Relaxed crystal structures

RbAuI3 (C2/m), relaxed in PBE:
{"group": "C2/m", "cell": {"a": 13.53, "b": 8.081, "c": 9.044, "beta": 115.72}, "sites": [["Rb", "4i", 0.2161, 0, 0.7174], ["Au", "2a", 0, 0, 0], ["Au", "2d", 0, 0.5, 0.5], ["I", "4i", 0.2137, 0, 0.1315], ["I", "8j", 0.0436, 0.2656, 0.325]]}

Rb2PtI6 (Fm-3m), relaxed in PBE:
{"group": "Fm-3m", "cell": {"a": 11.547}, "sites": [["Rb", "8c", 0.25, 0.25, 0.25], ["Pt", "4a", 0, 0, 0], ["I", "24e", 0.2346, 0, 0]]}

RbNiIO6 (P312), relaxed in PBE:
{"group": "P312", "cell": {"a": 5.044, "c": 6.523}, "sites": [["Rb", "1a", 0, 0, 0], ["Ni", "1d", "1/3", "2/3", 0.5], ["I", "1f", "2/3", "1/3", 0.5], ["O", "6l", 0.3765, -0.0032, 0.3357]]}

Rb2PtP2 (Cmcm), relaxed in PBE:
{"group": "Cmcm", "cell": {"a": 10.689, "b": 10.31, "c": 5.596}, "sites": [["Rb", "8g", 0.208, 0.3826, 0.25], ["Pt", "4c", 0, 0.0498, 0.25], ["P", "8f", 0, 0.8, 0.0565]]}

Rb2PdP2 (Cmcm), relaxed in PBE:
{"group": "Cmcm", "cell": {"a": 6.662, "b": 14.659, "c": 6.115}, "sites": [["Rb", "4c", 0, 0.7868, 0.25], ["Rb", "4c", 0, 0.4219, 0.25], ["Pd", "4a", 0, 0, 0], ["P", "8g", 0.1636, 0.1051, 0.25]]}

RbCuO2 (Cmcm), relaxed in PBE:
{"group": "Cmcm", "cell": {"a": 5.005, "b": 11.911, "c": 5.494}, "sites": [["Rb", "4c", 0, 0.3106, 0.25], ["Cu", "4c", 0, 0.0021, 0.25], ["O", "8f", 0, 0.1031, -0.0039]]}

RbMgBi (P4/nmm), relaxed in PBE:
{"group": "P4/nmm", "origin": 2, "cell": {"a": 5.011, "c": 8.839}, "sites": [["Mg", "2a", 0.75, 0.25, 0], ["Bi", "2c", 0.25, 0.25, 0.1941], ["Rb", "2c", 0.25, 0.25, 0.6534]]}

RbAgO2 (Cmcm), relaxed in PBE:
{"group": "Cmcm", "cell": {"a": 4.84, "b": 12.415, "c": 6.01}, "sites": [["Rb", "4c", 0, 0.3011, 0.25], ["Ag", "4c", 0, 0.0026, 0.25], ["O", "8f", 0, 0.1088, -0.0052]]}

Rb2NiP2 (Cmcm), relaxed in PBE:
{"group": "Cmcm", "cell": {"a": 6.721, "b": 14.289, "c": 5.786}, "sites": [["Rb", "4c", 0, 0.7868, 0.25], ["Rb", "4c", 0, 0.4156, 0.25], ["Ni", "4a", 0, 0, 0], ["P", "8g", 0.1629, 0.0942, 0.25]]}
